Crystal record: V6N (P-31m)

V6N was modelled from Ti6N (P-31m; itself a constructed crystal) by replacing Ti by V.

How was it computed?
We optimised the atoms and lattice with plane-wave r2SCAN in our DFT code, keeping the symmetry. For comparison we relaxed it with the hybrid HSE06 (our DFT code), PBEsol (our DFT code) and the machine-learned potential PET-MAD-S 1.6.

Computing times, on virtual CPUs of a shared AMD EPYC server
Method | k-points | One run
r2SCAN (our DFT code) | 8×8×8 | 28 s on 1 CPU
PBEsol (our DFT code) | 8×8×8 | 22 s on 1 CPU
SCAN (VASP) | 8×8×8 | not given
r2SCAN-L (VASP) | 8×8×8 | not given
HSE06 (our DFT code) | 7×7×7 | 40 s on 4 CPUs
HSE12s (our DFT code) | 7×7×7 | 39 s on 4 CPUs
PET-MAD-S 1.6 | n/a | under 1 s on 1 CPU
PBEsol+DMFT (w2dynamics) | 10×12×12 | not given
One run is the wall time to compute the 7-atom cell from scratch, at fixed geometry with those k-points, plus any analysis of its bands, orbitals and charges, which differs between methods. DMFT's k-points and times are for primitive cells, which can have fewer atoms, and one run covers its bands and all the iterations of its loop.

A machine-learned potential finds that this structure, once disturbed, distorts and gains at least 157 meV per atom. HSE06 tends to make a metal's bands too wide and its moments too large, so a GGA is often nearer to measurement. The density of states is a broadened average over interpolated bands, and can be 20% or more from the value at the Fermi level itself.

Where are the atoms?
The crystal is trigonal (P-31m). Its primitive cell in POSCAR format:
V6N
1.0
4.6535 0 0
-2.3267 4.03 0
0 0 4.6188
N V
1 6
Direct
0 0 0
0.3376 0 0.2564
0.6624 0 0.7436
0 0.3376 0.2564
0 0.6624 0.7436
0.6624 0.6624 0.2564
0.3376 0.3376 0.7436

What does the calculation predict?
Property | Method and value
Formation energy (eV/atom) | r2SCAN gives −0.319, HSE06 gives −0.317, PBEsol gives −0.320, PET-MAD-S 1.6 gives −0.300
Volume per atom (Å³) | r2SCAN gives 12.37, HSE06 gives 12.13, PBEsol gives 12.13, PET-MAD-S 1.6 gives 12.42
Density of states at E_F (states/eV per atom) | r2SCAN gives 1.28, HSE06 gives 0.93, PBEsol gives 1.34
Highest phonon at Γ (cm⁻¹) | HSE06 gives 691, PBEsol gives 696, PET-MAD-S 1.6 gives 661

It has no band gap in r2SCAN, and the states at the Fermi level are mainly V d. It has none in HSE06 or HSE12s either. Dynamical mean-field theory (PBEsol+DMFT in w2dynamics; U = 5.8 eV and J = 0.64 eV on V d; a static U of 6 eV on N p) describes the paramagnet at 600 K. Such results depend on U and J, and some true Mott insulators stay metals. The paramagnet is a Fermi liquid. It has a mass enhancement of 1.4 and no large unscreened d moment.

What is known of its stability?
At 0 K, PBEsol finds it unstable, with imaginary vibration at the zone centre (down to 70i cm⁻¹).